Relaxed surfaces of O5VBe4 (P3m1)

Miller indices refer to the conventional cell with roughly a = 2.8 Å, c = 11.4 Å. A slab's termination, or an adsorbate's site, needn't be the most stable one. Unless it was free, the lattice is the bulk crystal's, which may come from another functional.

A (11-22) slab (32 Be, 40 O and 8 V atoms, net moment 2 μB), relaxed in r2SCAN+U with the first 31 atoms held:
80
Lattice="4.7531 0 0 0.0127 11.942 0 0 0 26.1954" pbc="T T F"
Be 0.801 8.671 11.069
O 4.746 1.869 11.266
Be 1.577 1.288 11.402
O 0.804 7.114 11.43
Be 3.974 6.553 11.581
O 1.588 11.676 11.768
Be 4.758 11.11 11.901
O 3.977 5.019 11.984
V 0.79 3.839 12.136
O 4.761 9.554 12.265
Be 3.178 8.984 12.403
O 2.37 2.181 12.596
Be 3.954 1.601 12.734
O 3.181 7.43 12.773
Be 1.598 6.86 12.888
O 3.952 0.047 13.097
O 1.6 5.307 13.21
Be 2.381 11.422 13.231
V 3.167 4.182 13.599
O 2.384 9.867 13.597
Be 0.801 9.295 13.727
O 4.746 2.493 13.925
Be 1.577 1.912 14.06
O 0.804 7.739 14.088
Be 3.974 7.177 14.239
O 1.575 0.359 14.426
O 3.977 5.643 14.642
Be 4.758 11.734 14.559
V 0.79 4.463 14.794
O 4.761 10.178 14.923
Be 3.178 9.608 15.061
O 2.225 1.256 7.547
Be 3.545 0.572 7.79
O 3.784 10.94 7.911
Be 2.493 10.169 8.199
Be 1.272 0.532 8.42
O 2.314 8.664 8.378
O 4.672 1.278 8.692
Be 0.952 8.026 8.701
O 0.759 6.519 8.838
V 1.121 3.019 8.859
O 4.08 4.256 9.07
Be 4.189 5.817 9.15
O 1.488 11.054 9.111
Be 4.673 10.547 9.217
O 4.72 8.934 9.604
Be 3.183 8.334 9.706
Be 3.915 1.058 10.103
O 2.448 1.832 10.149
O 3.194 6.715 10.085
Be 1.632 6.135 10.158
O 1.636 4.526 10.386
O 3.914 11.384 10.494
V 3.335 3.597 10.635
Be 2.363 10.828 10.593
O 2.377 9.226 10.958
O 2.387 2.875 15.239
Be 3.957 2.288 15.431
O 3.177 8.038 15.427
Be 1.607 7.414 15.507
O 3.933 0.71 15.777
Be 2.365 0.182 15.927
O 1.633 5.889 16.008
O 2.381 10.498 16.279
V 3.259 4.763 16.366
Be 0.814 9.946 16.385
O 0.025 3.307 16.45
Be 1.442 2.582 16.64
O 0.787 8.361 16.718
Be 4.003 7.765 16.826
Be 0.152 0.293 16.999
O 1.485 1.067 16.972
O 4.052 6.281 17.36
Be 3.356 10.067 17.488
O 4.709 10.8 17.496
V 0.949 5.193 17.791
Be 1.65 8.023 17.979
O 3.112 8.628 18.034
O 1.395 6.845 18.918
V 3.348 6.597 19.149

A (01-11) slab (80 Be, 100 O and 20 V atoms, net moment 1.3 μB), relaxed in r2SCAN+U with the first 72 atoms held:
200
Lattice="5.4608 0 0 0 23.7271 0 0 0 25.2285" pbc="T T F"
Be 1.363 6.914 10.616
Be 4.093 6.914 10.616
O 2.677 10.762 10.649
O 5.408 10.762 10.649
Be 0.003 18.778 10.616
Be 2.733 18.778 10.616
O 1.418 22.626 10.649
O 4.149 22.626 10.649
O 0 1.896 10.824
O 2.73 1.896 10.824
O 1.366 13.76 10.824
O 4.096 13.76 10.824
Be 2.719 9.208 10.962
Be 5.449 9.208 10.962
Be 1.377 21.072 10.962
Be 4.107 21.072 10.962
V 1.296 0.371 11.948
V 4.026 0.371 11.948
O 0 4.361 11.938
O 2.73 4.361 11.938
V 0.069 12.235 11.948
V 2.8 12.235 11.948
O 1.366 16.224 11.938
O 4.096 16.224 11.938
Be 2.729 2.797 12.258
Be 5.459 2.797 12.258
O 1.367 6.655 12.284
O 4.097 6.655 12.284
Be 1.367 14.66 12.258
Be 4.097 14.66 12.258
O 2.729 18.519 12.284
O 5.459 18.519 12.284
Be 1.365 5.089 12.599
Be 4.096 5.089 12.599
O 0.007 8.954 12.629
O 2.738 8.954 12.629
Be 0 16.953 12.599
Be 2.73 16.953 12.599
O 1.358 20.818 12.629
O 4.088 20.818 12.629
Be 0.003 7.388 12.944
Be 2.733 7.388 12.944
Be 1.363 19.251 12.944
Be 4.093 19.251 12.944
O 1.418 11.236 12.978
O 4.149 11.236 12.978
O 2.677 23.099 12.978
O 5.408 23.099 12.978
O 1.366 2.37 13.153
O 4.096 2.37 13.153
O 0 14.234 13.153
O 2.73 14.234 13.153
Be 1.377 9.682 13.291
Be 4.107 9.682 13.291
Be 2.719 21.545 13.291
Be 5.449 21.545 13.291
V 0.069 0.845 14.277
V 2.8 0.845 14.277
O 1.366 4.834 14.267
O 4.096 4.834 14.267
V 1.296 12.708 14.277
V 4.026 12.708 14.277
O 0 16.698 14.267
O 2.73 16.698 14.267
Be 1.367 3.27 14.587
Be 4.097 3.27 14.587
O 2.729 7.129 14.613
O 5.459 7.129 14.613
Be 2.729 15.134 14.587
Be 5.459 15.134 14.587
O 1.367 18.992 14.613
O 4.097 18.992 14.613
V 2.69 9.59 6.784
V 5.43 9.59 6.79
V 1.396 21.454 6.79
V 4.136 21.453 6.784
O 2.728 3.464 7.249
O 5.459 3.464 7.249
O 1.367 15.327 7.249
O 4.098 15.328 7.249
Be 1.362 4.273 7.473
Be 4.093 4.273 7.473
Be 0.003 16.136 7.473
Be 2.733 16.136 7.473
O 1.356 5.79 7.656
O 4.088 5.79 7.655
O 0.009 17.653 7.656
O 2.738 17.654 7.655
Be 0.004 2.128 7.89
Be 2.734 2.129 7.891
Be 1.362 13.992 7.89
Be 4.092 13.992 7.891
O 2.713 8.079 8.075
O 5.442 8.088 8.085
O 1.342 10.269 8.064
O 4.061 10.255 8.074
O 4.113 19.943 8.075
O 1.384 19.951 8.085
O 0.023 22.133 8.064
O 2.765 22.118 8.074
Be 2.721 6.412 8.153
Be 5.452 6.415 8.152
Be 1.374 18.279 8.152
Be 4.105 18.276 8.153
O 1.371 1.47 8.509
O 4.101 1.47 8.508
O 2.725 13.334 8.508
O 5.455 13.334 8.509
Be 1.348 8.693 8.745
Be 4.073 8.691 8.748
Be 0.017 20.556 8.745
Be 2.753 20.555 8.748
V 1.324 11.729 9.458
V 4.053 11.717 9.455
V 0.041 23.592 9.458
V 2.773 23.581 9.455
O 1.365 3.91 9.737
O 4.095 3.91 9.737
O 0.001 15.774 9.737
O 2.731 15.774 9.737
Be 1.367 2.408 9.978
Be 4.097 2.408 9.977
O 2.727 6.245 10.012
O 5.457 6.246 10.013
Be 2.729 14.271 9.977
Be 5.459 14.271 9.978
O 1.369 18.109 10.013
O 4.099 18.109 10.012
Be 2.729 4.641 10.203
Be 5.46 4.642 10.202
Be 1.366 16.505 10.202
Be 4.097 16.505 10.203
O 1.354 8.524 10.36
O 4.082 8.522 10.362
O 0.011 20.387 10.36
O 2.744 20.386 10.362
Be 0 5.47 14.865
Be 2.731 5.47 14.865
Be 1.365 17.334 14.865
Be 4.095 17.334 14.865
O 1.355 9.417 15.003
O 4.085 9.417 15.003
O 0.01 21.281 15.003
O 2.741 21.28 15.003
Be 1.362 7.857 15.052
Be 4.093 7.857 15.05
Be 0.003 19.721 15.052
Be 2.733 19.721 15.05
O 0.002 2.807 15.41
O 2.733 2.807 15.41
O 2.672 11.743 15.435
O 5.402 11.743 15.435
O 1.363 14.671 15.41
O 4.093 14.671 15.41
O 1.424 23.606 15.435
O 4.154 23.606 15.435
Be 2.715 10.236 15.508
Be 5.446 10.236 15.509
Be 1.38 22.099 15.509
Be 4.111 22.099 15.508
O 0.002 5.381 16.56
O 2.732 5.381 16.56
O 1.363 17.244 16.56
O 4.094 17.244 16.56
V 1.348 1.387 16.9
V 4.078 1.388 16.9
V 0.018 13.251 16.9
V 2.748 13.251 16.9
Be 0.003 3.668 17.043
Be 2.733 3.668 17.043
Be 1.367 5.987 16.973
Be 4.097 5.987 16.973
Be 1.362 15.532 17.043
Be 4.092 15.532 17.043
Be 2.729 17.85 16.973
Be 5.459 17.851 16.973
O 1.367 7.565 17.161
O 4.097 7.564 17.163
O 2.729 19.428 17.163
O 5.459 19.428 17.161
Be 0.002 8.343 17.363
Be 2.732 8.343 17.363
O 0.001 9.872 17.408
O 2.732 9.872 17.409
Be 1.364 20.207 17.363
Be 4.094 20.207 17.363
O 1.364 21.736 17.408
O 4.094 21.736 17.409
O 1.369 3.331 17.625
O 4.099 3.332 17.625
O 2.727 15.196 17.625
O 5.457 15.195 17.625
Be 1.368 10.757 17.688
Be 4.098 10.757 17.688
Be 2.728 22.621 17.688
Be 5.458 22.621 17.688
O 2.726 0.336 17.881
O 5.457 0.336 17.881
O 1.369 12.2 17.881
O 4.1 12.2 17.881

A (01-12) slab (48 Be, 60 O and 12 V atoms, net moment 0.1 μB), relaxed in r2SCAN+U with the first 44 atoms held:
120
Lattice="5.4608 0 0 2.7304 12.555 0 0 0 27.3802" pbc="T T F"
O 1.366 2.693 11.298
O 4.096 2.693 11.298
O 2.677 12.27 11.681
O 5.408 12.27 11.681
O 2.729 7.64 11.849
O 5.459 7.64 11.849
O 4.088 9.963 11.762
O 6.819 9.963 11.762
O 1.366 5.321 11.935
O 4.096 5.321 11.935
Be 2.719 10.801 12.277
Be 5.449 10.801 12.277
Be 2.73 6.159 12.45
Be 5.461 6.159 12.45
Be 4.093 8.482 12.362
Be 6.823 8.482 12.362
Be 1.367 3.844 12.539
Be 4.097 3.844 12.539
V 2.8 1.402 12.685
V 5.53 1.402 12.685
O 2.73 3.59 13.498
O 5.46 3.59 13.498
O 1.418 0.612 13.882
O 4.149 0.612 13.882
O 4.097 8.537 14.05
O 6.827 8.537 14.05
O 2.738 10.86 13.963
O 5.468 10.86 13.963
O 2.73 6.218 14.136
O 5.46 6.218 14.136
Be 4.107 11.698 14.478
Be 6.837 11.698 14.478
Be 2.733 9.38 14.563
Be 5.463 9.38 14.563
Be 2.729 4.741 14.74
Be 5.459 4.741 14.74
Be 4.096 7.057 14.65
Be 6.826 7.057 14.65
V 1.296 2.3 14.885
V 4.026 2.3 14.885
O 1.366 4.487 15.699
O 4.096 4.487 15.699
O 2.677 1.509 16.083
O 5.408 1.509 16.083
O 3.35 7.569 6.051
O 6.081 7.569 6.051
Be 3.512 6.037 6.21
Be 6.242 6.037 6.21
Be 1.967 8.287 6.244
Be 4.697 8.287 6.244
O 2.169 5.28 6.294
O 4.899 5.28 6.294
Be 2.34 3.868 6.852
Be 5.07 3.868 6.852
O 4.464 9.715 6.85
O 7.194 9.715 6.85
O 0.999 3.123 7.136
O 3.729 3.123 7.136
V 2.995 10.266 8.084
V 5.725 10.266 8.084
Be 1.156 2.232 8.326
Be 3.886 2.232 8.326
O 2.561 1.788 9.097
O 5.291 1.788 9.097
O 4.249 11.24 9.188
O 6.979 11.24 9.188
O 2.815 9.129 9.632
O 5.545 9.129 9.632
O 4.132 6.788 9.662
O 6.863 6.788 9.662
O 2.74 4.434 9.76
O 5.47 4.434 9.76
Be 1.377 5.271 10.038
Be 4.108 5.271 10.038
Be 2.77 7.463 10.024
Be 5.501 7.463 10.024
Be 4.191 9.846 10.169
Be 6.922 9.846 10.169
V 1.325 0.399 10.305
V 4.056 0.399 10.305
Be 2.684 3.053 10.348
Be 5.414 3.053 10.348
O 4.089 11.749 16.196
O 6.82 11.749 16.196
O 4.099 7.164 16.34
O 6.829 7.164 16.34
O 2.731 9.462 16.284
O 5.461 9.462 16.284
Be 2.722 0.055 16.459
Be 5.452 0.055 16.46
Be 4.096 10.224 16.614
Be 6.826 10.224 16.614
Be 1.369 5.639 16.944
Be 4.1 5.639 16.944
Be 2.734 7.859 16.862
Be 5.464 7.859 16.862
V 2.783 3.293 17.23
V 5.513 3.293 17.23
O 2.734 5.366 17.736
O 5.465 5.366 17.736
O 2.748 0.103 18.486
O 5.478 0.103 18.485
O 2.737 8.072 18.542
O 5.467 8.072 18.542
Be 1.386 0.966 18.581
Be 4.116 0.965 18.581
O 1.409 2.466 18.561
O 4.14 2.465 18.562
O 4.105 10.346 18.61
O 6.836 10.346 18.61
Be 2.741 11.13 18.71
Be 5.472 11.13 18.71
Be 4.103 8.725 18.779
Be 6.833 8.725 18.779
Be 2.734 5.831 19.282
Be 5.465 5.831 19.282
O 1.367 5.654 19.973
O 4.097 5.654 19.973
V 1.379 3.681 20.183
V 4.109 3.681 20.181
